Relaxed surfaces of Mg7SiN6 (Ibam)

Miller indices refer to the conventional cell with roughly a = 5.5 Å, b = 10.3 Å, c = 11.5 Å. A slab's termination, or an adsorbate's site, needn't be the most stable one. Unless it was free, the lattice is the bulk crystal's, which may come from another functional.

A (112) slab (42 Mg, 36 N and 6 Si atoms), relaxed in r2SCAN:
84
Lattice="8.118 0 0 3.5407 10.6177 0 0 0 25.3415" pbc="T T F"
Mg 1.176 1.535 7.491
N 2.127 3.302 7.48
Mg 2.667 5.325 7.463
Mg 5.314 7.649 7.696
Mg 10.606 9.086 7.853
N 9.852 7.147 7.974
N 4.535 5.841 8.159
Mg 5.543 4.155 8.391
Mg 5.506 1.067 8.505
N 7.443 1.833 8.559
Mg 8.487 3.683 8.745
N 6.988 7.731 8.745
N 4.249 9.041 8.851
N 8.929 9.739 8.865
Si 2.846 2.756 9.009
Si 8.65 7.934 8.953
N 2.357 1.077 9.212
Mg 6.53 9.652 9.298
Mg 3.239 7.064 9.408
N 4.556 2.739 9.487
Mg 0.416 0.352 9.671
Mg 5.987 6.304 9.754
N 7.081 4.623 10.012
N 2.047 3.927 10.063
Mg 6.482 2.661 10.428
Mg 8.974 5.529 10.573
N 9.205 7.586 10.649
Mg 3.837 4.491 10.894
Mg 9.554 9.678 10.887
Mg 3.517 0.988 11.101
N 4.335 6.624 11.097
Mg 4.603 8.733 11.107
N 6.451 9.554 11.592
N 11.495 10.405 11.589
Mg 1.178 3.05 11.721
Mg 7.541 7.816 11.993
N 5.356 0.68 12.155
Mg 7.046 4.685 12.242
N 7.312 2.608 12.382
Mg 10.17 7.032 12.488
Si 7.019 0.882 12.587
N 9.134 5.135 12.63
N 2.641 2.033 12.712
Si 4.755 6.287 12.754
Mg 1.604 0.136 12.853
N 4.463 4.56 12.96
Mg 4.728 2.483 13.099
N 6.419 6.488 13.187
Mg 7.774 9.97 13.349
Mg 2.479 4.118 13.621
N 8.864 8.232 13.75
N 3.821 7.381 13.752
N 7.44 0.544 14.244
Mg 8.257 6.181 14.24
Mg 10.713 9.053 14.235
Mg 7.938 2.677 14.447
Mg 5.761 8.108 14.455
N 6.11 10.2 14.693
Mg 2.801 1.639 14.768
Mg 5.293 4.507 14.913
N 4.694 2.545 15.33
N 1.61 3.241 15.278
Mg 5.787 0.864 15.588
Mg 3.241 6.816 15.67
Mg 0.418 0.104 15.933
N 7.218 4.429 15.855
Mg 8.785 8.133 16.043
N 9.417 6.092 16.13
Si 8.929 4.412 16.333
Si 6.666 9.852 16.388
N 6.386 8.047 16.476
N 2.948 8.744 16.49
Mg 3.287 3.485 16.596
N 8.327 10.055 16.596
N 4.332 5.335 16.783
Mg 6.269 6.102 16.836
Mg 6.232 3.013 16.95
N 7.24 1.327 17.182
N 1.922 0.021 17.368
Mg 4.71 8.7 17.488
Mg 10.001 10.137 17.645
Mg 0.99 1.843 17.878
N 1.53 3.866 17.862
Mg 2.481 5.633 17.85

A (112) slab (42 Mg, 36 N and 6 Si atoms), relaxed in r2SCAN with the first 31 atoms held:
84
Lattice="8.118 0 0 3.5407 10.6177 0 0 0 25.1762" pbc="T T F"
N 7.323 4.064 10.669
Mg 2 0.862 10.834
Mg 7.83 6.171 10.834
N 2.508 2.97 10.999
Mg 5.247 8.009 11.18
Mg 2.681 5.091 11.264
N 4.599 5.937 11.626
Mg 10.987 10.139 11.715
N 9.688 6.795 11.774
Mg 5.706 4.229 12.029
N 7.091 7.742 12.143
Mg 5.226 1.114 12.169
Mg 8.335 3.437 12.396
N 9.046 9.668 12.423
N 7.36 1.554 12.575
Si 2.915 2.654 12.671
Si 8.744 7.963 12.671
N 4.298 9.064 12.766
N 2.613 0.949 12.918
Mg 3.324 7.18 12.946
N 4.568 2.876 13.198
Mg 6.432 9.504 13.172
Mg 5.953 6.389 13.313
Mg 0.671 0.479 13.626
N 1.971 3.822 13.567
N 7.059 4.68 13.715
Mg 8.978 5.527 14.077
Mg 6.412 2.608 14.162
N 9.151 7.648 14.342
Mg 3.829 4.446 14.508
Mg 9.658 9.755 14.508
Mg 3.623 8.149 7.168
N 4.005 10.146 7.415
Mg 0.904 1.584 7.453
Mg 3.413 4.344 7.554
Mg 5.901 2.422 7.803
N 2.765 2.387 7.935
Mg 9.092 6.481 8.042
N 7.771 3.046 8.213
Mg 3.65 0.61 8.268
N 5.211 4.147 8.585
Mg 6.91 8.05 8.623
Mg 10.235 10.254 8.617
N 7.236 6.091 8.792
N 9.097 8.502 8.817
Si 6.9 4.406 8.986
Si 4.638 9.732 9.003
N 2.449 5.462 9.052
N 4.4 7.995 9.176
Mg 1.42 3.606 9.26
N 5.349 1.099 9.455
Mg 4.666 5.937 9.454
N 6.318 9.905 9.492
Mg 4.048 2.802 9.654
Mg 10.535 7.452 9.934
N 0.183 0.178 10.006
Mg 7.253 1.939 10.299
Mg 8.192 9.602 10.398
N 4.315 6.511 14.626
Mg 3.493 0.965 14.926
Mg 4.513 8.642 15.212
N 11.502 10.422 15.335
N 6.416 9.637 15.419
Mg 1.097 3.143 15.549
Mg 7.495 7.896 15.66
N 5.381 0.703 15.823
Mg 6.959 4.63 15.913
N 7.262 2.606 16.016
Mg 10.21 6.993 16.058
Si 7.053 0.94 16.317
N 9.24 5.124 16.354
Si 4.814 6.257 16.355
N 2.675 2.113 16.489
N 4.525 4.518 16.513
N 6.485 6.455 16.604
Mg 4.822 2.548 16.668
Mg 1.503 0.386 16.757
N 3.84 7.514 17.016
Mg 7.958 9.976 16.983
Mg 2.686 4.146 17.221
N 8.925 8.263 17.299
N 7.759 0.256 17.737
Mg 8.161 6.424 17.666
Mg 10.788 8.907 17.846

A (011) slab (28 Mg, 24 N and 4 Si atoms), relaxed in r2SCAN:
56
Lattice="5.4484 0 0 2.7242 7.6472 0 0 0 30.1698" pbc="T T F"
Mg 3.847 3.883 7.576
N 4.238 5.73 8.141
Mg 4.878 0.643 8.499
N 3.582 2.162 8.471
Mg 2.217 0.283 8.568
N 6.479 6.899 9.356
Si 5.422 5.512 9.453
Mg 2.664 5.613 9.575
N 6.521 4.197 9.756
N 0.815 1.011 9.938
Mg 2.246 2.57 10.07
Mg 5.031 2.772 10.126
N 4.374 5.49 10.856
Mg 4.092 0.259 11.114
Mg 3.857 7.37 11.585
N 3.786 2.214 11.717
Mg 6.043 5.033 12.1
Mg 3.313 4.763 12.454
N 7.469 6.594 12.503
Si 2.729 2.134 13.136
N 1.697 3.523 13.057
Mg 5.476 2.163 13.224
N 1.672 0.746 13.318
N 4.756 5.309 13.932
Mg 6.013 7.119 13.955
Mg 3.292 6.814 14.251
N 3.792 2.022 14.532
Mg 6.638 4.565 14.787
Mg 4.259 3.93 15.383
N 7.105 6.472 15.638
Mg 2.156 1.68 15.918
Mg 4.884 1.375 16.215
N 6.141 3.186 16.237
N 1.053 0.101 16.852
Mg 5.421 6.331 16.946
Si 2.72 6.36 17.033
N 3.751 4.972 17.113
N 3.428 1.9 17.667
Mg 2.135 3.731 17.715
Mg 4.854 3.461 18.069
N 7.111 6.28 18.453
Mg 1.591 1.125 18.585
Mg 4.081 0.589 19.056
N 1.074 3.004 19.314
Mg 5.866 5.722 20.044
Mg 3.203 5.925 20.1
N 4.633 7.483 20.232
N 4.376 4.298 20.414
Mg 2.785 2.881 20.594
Si 5.475 2.982 20.717
N 4.418 1.595 20.813
Mg 0.508 0.564 21.602
Mg 3.294 0.205 21.671
N 7.315 6.333 21.698
N 1.21 2.765 22.029
Mg 7.049 4.611 22.594

A (010) slab (42 Mg, 36 N and 6 Si atoms), relaxed in r2SCAN:
84
Lattice="5.4484 0 0 0 11.3982 0 0 0 29.1855" pbc="T T F"
Mg 0.857 1.659 7.52
Mg 4.591 4.04 7.52
Mg 4.591 7.358 7.52
Mg 0.857 9.739 7.52
N 1.782 0 7.96
N 3.667 5.699 7.96
N 4.393 2.034 8.374
N 1.056 3.665 8.374
N 1.056 7.733 8.374
N 4.393 9.364 8.374
Mg 3.763 0 8.621
Mg 1.685 5.699 8.621
Mg 2.724 2.85 9.501
Mg 2.724 8.549 9.501
Si 0 2.85 9.566
Si 0 8.549 9.566
Mg 1.537 0 9.998
Mg 3.912 5.699 9.998
N 1.072 1.985 10.607
N 4.377 3.714 10.607
N 4.377 7.684 10.607
N 1.072 9.413 10.607
N 3.421 0 11.015
N 2.027 5.699 11.015
Mg 4.847 1.358 11.808
Mg 0.601 4.341 11.808
Mg 0.601 7.057 11.808
Mg 4.847 10.04 11.808
Mg 2.147 1.371 12.274
Mg 3.302 4.328 12.274
Mg 3.302 7.07 12.274
Mg 2.147 10.027 12.274
N 0.695 0 13.003
N 4.753 5.699 13.003
N 3.779 1.956 13.521
N 1.67 3.743 13.521
N 1.67 7.655 13.521
N 3.779 9.442 13.521
Mg 4.266 0 14.161
Mg 1.182 5.699 14.161
Mg 0 2.85 14.593
Si 2.724 2.85 14.593
Mg 0 8.549 14.593
Si 2.724 8.549 14.593
Mg 1.182 0 15.024
Mg 4.266 5.699 15.024
N 1.67 1.956 15.664
N 3.779 3.743 15.664
N 3.779 7.655 15.664
N 1.67 9.442 15.664
N 4.753 0 16.182
N 0.695 5.699 16.182
Mg 3.302 1.371 16.911
Mg 2.147 4.328 16.911
Mg 2.147 7.07 16.911
Mg 3.302 10.027 16.911
Mg 0.601 1.358 17.377
Mg 4.847 4.341 17.377
Mg 4.847 7.057 17.377
Mg 0.601 10.04 17.377
N 2.027 0 18.171
N 3.421 5.699 18.171
N 4.377 1.985 18.578
N 1.072 3.714 18.578
N 1.072 7.684 18.578
N 4.377 9.413 18.578
Mg 3.912 0 19.188
Mg 1.537 5.699 19.188
Si 0 2.85 19.619
Si 0 8.549 19.619
Mg 2.724 2.85 19.684
Mg 2.724 8.549 19.684
Mg 1.685 0 20.564
Mg 3.763 5.699 20.564
N 1.056 2.034 20.811
N 4.393 3.665 20.811
N 4.393 7.733 20.811
N 1.056 9.364 20.811
N 3.667 0 21.226
N 1.782 5.699 21.226
Mg 4.591 1.659 21.665
Mg 0.857 4.04 21.665
Mg 0.857 7.358 21.665
Mg 4.591 9.739 21.665

A (110) slab (42 Mg, 36 N and 6 Si atoms), relaxed in r2SCAN:
84
Lattice="8.118 0 0 0.1161 8.1171 0 0 0 28.9869" pbc="T T F"
Mg 7.841 2.728 7.298
N 0.242 0.792 7.37
Mg 0.557 7.001 8.038
Mg 6.512 0.497 8.123
Mg 5.44 5.243 8.071
N 6.077 3.218 8.218
Mg 1.732 1.438 8.525
N 3.566 5.758 8.478
N 6.732 6.659 8.719
N 0.642 3.183 9.22
N 3.389 0.555 9.266
Mg 4.53 2.273 9.335
Mg 2.319 4.456 9.301
Si 3.13 6.982 9.588
Si 7.047 2.95 9.685
N 1.407 6.646 9.983
N 6.464 1.35 10.169
Mg 7.673 5.678 10.272
Mg 5.688 7.578 10.353
N 3.362 3.284 10.743
Mg 0.059 0.175 10.789
N 6.769 3.942 11.074
Mg 4.748 4.802 11.144
N 3.919 6.803 11.204
Mg 3.131 1.067 11.34
Mg 1.245 3.064 11.306
N 7.015 6.917 11.954
Mg 6.033 2.136 12.133
Mg 2.059 6.206 12.067
N 1.189 1.19 12.216
Mg 3.442 3.442 12.904
Mg 7.035 4.998 12.859
Mg 5.096 6.916 12.91
N 1.493 4.282 12.993
N 4.199 1.485 13.127
Mg 8.066 8.049 13.325
N 4.927 4.786 13.427
Mg 2.449 0.585 13.916
Mg 0.543 2.559 13.938
N 6.818 1.575 14.074
N 1.552 6.862 14.073
Si 5.181 1.122 14.521
Si 1.225 5.192 14.466
N 7.706 4.74 14.913
N 4.969 7.569 14.913
Mg 5.862 3.756 15.049
Mg 3.956 5.73 15.071
N 1.478 1.529 15.56
Mg 6.574 6.383 15.662
N 2.207 4.829 15.86
N 4.913 2.033 15.994
Mg 7.488 1.317 16.127
Mg 2.964 2.872 16.083
Mg 1.426 7.516 16.077
N 5.217 5.124 16.771
Mg 4.346 0.108 16.92
Mg 0.372 4.179 16.854
N 7.625 7.515 17.033
Mg 3.274 5.247 17.647
Mg 5.161 3.25 17.681
Mg 1.658 1.513 17.843
N 2.603 7.629 17.783
N 7.755 2.373 17.913
N 3.044 3.03 18.244
Mg 6.347 6.139 18.198
Mg 0.833 6.854 18.633
Mg 6.851 0.636 18.715
N 8.06 4.965 18.818
N 5.115 7.786 19.004
Si 7.476 3.365 19.302
Si 3.392 7.45 19.399
Mg 4.087 1.859 19.686
Mg 1.876 4.042 19.652
N 3.016 5.76 19.721
N 5.763 3.132 19.767
N 7.908 7.773 20.268
N 2.84 0.557 20.508
Mg 4.673 4.877 20.462
N 0.329 3.097 20.769
Mg 0.966 1.072 20.916
Mg 8.012 5.817 20.864
Mg 5.965 7.431 20.949
N 6.164 5.523 21.617
Mg 6.683 3.586 21.688

A (103) slab (56 Mg, 48 N and 8 Si atoms), relaxed in r2SCAN:
112
Lattice="10.1981 0 0 -5.0991 9.9635 0 0 0 26.5748" pbc="T T F"
Mg 7.161 0.384 7.171
N 2.108 8.364 7.41
N 6.152 2.048 7.593
Mg 0.329 7.541 7.745
Mg 2.579 1.149 7.882
Mg 5.473 3.928 7.871
Mg 2.784 6.471 7.945
Mg 4.585 8.883 8.015
N 1.188 2.642 8.081
N 0.964 5.582 8.089
Si 0.304 4.042 8.198
N 6.243 5.793 8.169
N -3.605 9.405 8.311
Mg -2.864 7.505 8.413
Mg 7.849 2.501 8.714
N 8.615 0.582 8.979
N -1.071 4.063 9.176
Mg 0.372 1.014 9.258
Mg 5.453 1.232 9.35
Mg 2.515 3.433 9.447
Si 5.126 6.108 9.444
N 3.974 7.43 9.441
N -0.974 7.857 9.428
Mg 2.43 8.803 9.436
N 4.075 4.706 9.514
N 3.491 1.598 9.807
Mg -0.18 5.914 9.898
Mg 7.382 4.798 10.146
Mg -2.347 9.607 10.126
N 6.696 2.812 10.585
Mg 4.722 3.187 10.849
N 6.158 6.466 10.809
N 1.071 9.705 10.757
Mg 2.749 5.776 10.918
Si -0.004 8.34 10.869
Mg 7.82 1.024 10.966
Mg 5.099 8.337 11.008
Mg -0.418 3.422 11.117
N 1.01 0.283 11.19
N 0.994 6.974 11.275
N 1.585 3.914 11.365
Mg 2.31 1.91 11.645
Mg -2.38 7.002 11.849
N -1.505 5.08 12.034
N -1.198 8.779 12.091
Mg 5.074 0.661 12.374
Si -0.034 0.619 12.536
N 9.096 1.99 12.456
Mg 7.441 3.242 12.492
Mg 2.315 7.957 12.536
Mg 0.482 5.391 12.572
Mg 5.505 5.721 12.615
N 4.031 2.491 12.716
N 3.995 9.196 12.673
N 3.496 6.132 12.888
Mg 2.811 4.151 13.186
Mg -2.811 9.256 13.389
N -3.496 7.275 13.687
N 1.068 0.953 13.859
N 6.203 4.211 13.902
Si 5.133 2.825 14.039
Mg -2.315 5.451 14.039
Mg 4.693 7.686 13.959
Mg -0.482 8.016 14.003
Mg 7.856 0.202 14.083
N 6.201 1.454 14.119
Mg 0.025 2.782 14.2
N 1.198 4.628 14.483
N 1.505 8.327 14.541
Mg 2.38 6.405 14.726
Mg 2.789 1.534 14.93
N -1.585 9.493 15.21
N -0.994 6.433 15.3
N 4.089 3.161 15.385
Mg 5.517 0.022 15.458
Mg 7.478 2.42 15.609
Mg 5.099 5.071 15.567
Mg 0.377 0.257 15.726
Si 0.004 5.067 15.706
Mg -2.749 7.631 15.657
N -1.071 3.703 15.818
N 4.04 6.941 15.766
N 8.601 0.632 15.99
Mg 2.347 3.8 16.449
Mg 2.816 8.609 16.429
Mg 0.18 7.494 16.676
N 1.608 1.846 16.767
Mg 2.584 0.011 17.127
Mg 7.768 4.604 17.139
N 0.974 5.55 17.146
N 6.224 5.978 17.133
Si 5.072 7.3 17.131
N -4.075 8.701 17.061
Mg -0.354 2.212 17.225
Mg 4.727 2.43 17.317
N 1.071 9.344 17.399
N 6.683 2.861 17.595
Mg 7.448 0.943 17.861
Mg 2.864 5.903 18.161
N 3.605 4.002 18.263
N 3.955 7.615 18.406
Si -0.304 9.366 18.377
N 3.911 0.802 18.494
N -0.964 7.826 18.486
Mg 5.613 4.525 18.56
Mg -2.784 6.936 18.63
Mg 2.52 2.295 18.693
Mg 4.725 9.479 18.704
Mg -0.329 5.867 18.83
N 9.145 1.396 18.982
N -2.108 5.043 19.165
Mg 8.136 3.06 19.404

A (121) slab (42 Mg, 36 N and 6 Si atoms), relaxed in r2SCAN:
84
Lattice="8.118 0 0 -1.9445 11.0223 0 0 0 25.4814" pbc="T T F"
Mg 4.579 4.055 7.592
Mg 5.199 0.471 7.95
N 5.557 2.393 7.911
N 6.307 5.092 7.987
Mg -0.546 6.616 8.076
N 3.099 0.1 8.335
N 0.352 2.777 8.286
Mg 2.211 2.105 8.362
Si 6.888 3.423 8.359
Mg 1.027 9.023 8.545
Mg -1.319 10.577 8.521
N -1.024 8.53 8.689
N 4.743 10.675 9.048
Mg 2.96 5.853 9.104
N 3.186 3.86 9.185
N 1.104 6.506 9.438
Mg 5.164 8.725 9.426
Mg 0.978 4.161 9.74
Mg 7.586 1.492 9.934
Mg 4.78 2.59 9.902
Si 2.927 0.027 10.114
Mg 5.928 5.399 10.086
N 6.737 3.518 10.162
N 1.286 0.535 10.345
Mg -0.179 7.872 10.489
N 1.424 9.417 10.574
N 4.106 6.421 10.68
Mg 3.664 10.66 10.862
Mg 2.416 7.656 11.029
N 3.917 1.074 11.079
Mg 3.443 4.48 11.454
N 4.728 8.968 11.549
N 6.672 6.697 11.706
Mg -1.804 10.408 11.654
Mg 1.977 1.844 11.831
N 1.491 3.958 11.883
Si 5.036 7.313 11.884
N 6.879 1.009 12.101
Mg 6.867 3.125 12.085
Mg 0.367 5.711 12.1
N 4.843 3.652 12.714
Mg 1.212 9.492 12.692
Mg 4.962 1.531 12.79
N 1.33 7.371 12.767
Mg 5.807 5.312 13.382
Mg -0.693 7.898 13.397
N -0.705 10.013 13.38
Si 1.137 3.709 13.597
N 4.683 7.064 13.598
Mg 4.197 9.178 13.651
Mg 7.977 0.614 13.827
N -0.498 4.325 13.776
N 1.446 2.054 13.933
Mg 2.73 6.543 14.027
N 2.257 9.949 14.403
Mg 3.757 3.367 14.452
Mg 2.509 0.363 14.619
N 2.067 4.601 14.801
N 4.749 1.606 14.907
Mg 6.353 3.15 14.992
N 4.888 10.487 15.136
N -0.564 7.504 15.32
Mg 0.245 5.623 15.396
Si 3.246 10.995 15.368
Mg -1.413 9.53 15.547
Mg 1.394 8.432 15.58
Mg 5.196 6.861 15.742
N 5.07 4.516 16.044
Mg 1.01 2.297 16.056
N 2.987 7.163 16.296
N 1.43 0.347 16.433
Mg 3.214 5.169 16.377
N 7.197 2.493 16.792
Mg 5.146 2 16.936
Mg 7.493 0.445 16.96
Si -0.714 7.599 17.123
Mg 3.962 8.917 17.119
N 3.075 10.922 17.147
N 5.822 8.245 17.196
Mg 6.72 4.406 17.406
N -0.133 5.931 17.494
Mg 0.975 10.551 17.531
N 0.616 8.629 17.57
Mg 1.594 6.967 17.889

A (233) slab (84 Mg, 72 N and 12 Si atoms), relaxed in r2SCAN:
168
Lattice="11.1925 0 0 -1.1577 15.2506 0 0 0 27.1674" pbc="T T F"
Mg 10.013 3.294 7.28
N 0.745 3.031 7.671
Mg 2.179 4.286 8.068
Mg -0.224 6.257 8.106
N 9.194 1.874 8.445
Mg 0.001 1.214 8.483
N 9.589 4.851 8.596
Mg -0.45 9.409 8.582
N 1.547 9.544 8.576
Mg 7.474 1.007 8.792
Si 4.54 2.364 8.929
N 6.171 2.637 8.919
Mg 5.276 5.11 8.917
Mg 6.186 7.645 8.906
N 9.7 7.618 8.89
Mg 2.325 7.68 8.986
N 3.703 0.958 9.119
Mg 8.033 3.624 9.179
N 7.096 5.857 9.235
Mg 7.512 10.844 9.154
N -0.841 14.404 9.237
N 4.258 6.925 9.335
Mg 1.161 14.776 9.274
N 3.679 3.77 9.369
N 1.276 5.745 9.428
Si 8.799 6.187 9.395
Mg 0.046 3.935 9.465
N 9.466 10.701 9.516
Mg 8.382 13.9 9.613
Mg -0.413 12.226 9.84
N 6.618 9.241 10.111
Si 1.883 9.918 10.224
Mg 8.747 8.814 10.322
Mg 2.409 2.266 10.409
N 7.107 12.362 10.438
N 6.879 15.146 10.434
Mg 3.14 5.554 10.461
Mg 9.457 1.639 10.558
N 0.333 2.237 10.56
Mg 4.646 8.458 10.725
N 3.552 10.272 10.689
Mg 2.82 12.37 10.714
Mg 3.594 15.187 10.659
Mg -0.031 6.946 10.862
Mg 5.426 11.107 10.937
N 1.055 11.307 11.011
N 4.526 13.366 11.017
Mg 6.098 2.98 11.059
N 9.003 6.298 11.146
N 1.275 8.513 11.086
Si 6.216 13.686 11.139
N 1.601 14.373 11.276
Mg -0.558 14.788 11.289
N 8.122 2.934 11.446
Mg 6.886 6.012 11.369
Mg 8.769 11.438 11.416
N 5.214 1.412 12.093
Mg 9.353 4.451 12.118
Mg -0.051 9.79 12.061
Mg 7.336 0.939 12.231
N 9.875 12.965 12.154
Si 0.508 2.212 12.289
Mg 6.842 9.066 12.324
N 5.655 4.538 12.359
N 5.561 7.381 12.423
N 9.027 9.485 12.359
Mg 0.767 12.813 12.436
N 2.232 2.339 12.574
Mg 2.139 7.56 12.601
Mg 3.337 0.515 12.723
Mg 1.273 4.875 12.669
N 3.123 5.679 12.676
Mg 3.47 10.394 12.728
N 10.89 0.749 12.796
Mg 4.103 3.2 12.923
N 6.461 13.916 12.899
Si 4.836 5.912 13.047
Mg 9.28 7.107 13.035
Mg 8.522 14.304 12.959
N 0.174 6.596 13.102
N 5.53 10.447 13.112
Mg 4.335 13.509 13.13
N -0.205 3.528 13.18
Mg 7.266 3.613 13.373
Mg 6.747 11.94 13.794
Mg 9.678 2.043 14.038
N 3.025 12.025 13.987
N 8.483 5.105 14.055
Mg 4.733 8.446 14.133
N 2.647 8.957 14.066
Si 9.177 9.64 14.121
Mg 5.491 1.249 14.208
Mg 9.91 12.352 14.245
N 7.552 1.637 14.269
Mg 10.543 5.159 14.439
N 3.123 14.803 14.372
Mg -0.517 15.038 14.444
N -0.302 9.873 14.492
Mg 1.547 10.678 14.499
Mg 0.681 7.992 14.566
N 0.588 13.214 14.593
Mg 2.054 2.74 14.731
N 8.452 8.172 14.745
N 4.986 6.067 14.809
Mg 7.171 6.486 14.843
N 8.358 11.014 14.809
Si 2.312 13.341 14.879
Mg 6.677 14.613 14.936
N 4.138 2.588 15.014
Mg 4.66 11.101 15.05
Mg 2.871 5.763 15.107
N 8.8 14.141 15.075
N 5.891 12.619 15.722
Mg 5.244 4.115 15.751
Mg 7.128 9.54 15.799
Mg 3.379 0.764 15.878
N 1.219 1.179 15.891
Si 7.797 1.867 16.028
N 5.011 9.255 16.021
N 1.545 7.04 16.082
Mg 7.916 12.573 16.109
N 9.487 2.187 16.15
N 1.766 4.245 16.157
Mg 8.587 4.445 16.23
Mg 2.852 8.606 16.306
Mg 9.367 7.095 16.442
Mg 10.42 0.365 16.508
Mg 0.001 3.183 16.454
N 10.461 5.281 16.478
N 2.488 13.315 16.607
Mg 4.556 13.914 16.61
N 7.134 0.407 16.733
N 6.906 3.19 16.729
Mg -0.319 9.999 16.707
Mg 5.266 6.739 16.845
Mg 0.411 13.287 16.758
Si 0.938 5.635 16.944
N 7.395 6.312 17.056
Mg 3.234 3.326 17.327
Mg 5.631 1.653 17.555
N 4.547 4.851 17.651
N 1.544 9.807 17.739
Mg 2.775 11.618 17.703
N 9.755 8.628 17.833
Si 5.214 9.366 17.773
N -0.859 11.782 17.799
Mg 1.659 0.776 17.893
N 3.662 1.148 17.93
N 6.917 9.695 17.933
Mg 6.501 4.708 18.013
Mg 5.98 11.928 17.988
N -0.882 14.595 18.048
Mg 0.496 7.872 18.181
N 7.842 12.916 18.248
Si 9.474 13.188 18.239
N 4.313 7.935 18.278
Mg 7.827 7.907 18.262
Mg 8.737 10.443 18.25
Mg 6.539 14.545 18.375
N 1.273 6.009 18.591
Mg 3.27 6.144 18.586
N 4.424 10.701 18.571
N 4.819 13.679 18.723
Mg 2.82 14.339 18.684
Mg 3.045 9.296 19.061
Mg 0.642 11.267 19.099
N 2.075 12.521 19.497
Mg 4 12.259 19.887
